Relaxed crystal structures

Sr4ZnSi3 (Amm2), relaxed in r2SCAN:
{"group": "Amm2", "cell": {"a": 8.363, "b": 4.715, "c": 11.672}, "sites": [["Sr", "2a", 0, 0, 0], ["Sr", "2b", 0.5, 0, 0.998], ["Sr", "4c", 0.2565, 0, 0.278], ["Zn", "2a", 0, 0, 0.7004], ["Si", "2b", 0.5, 0, 0.6929], ["Si", "4c", 0.2563, 0, 0.5748]]}
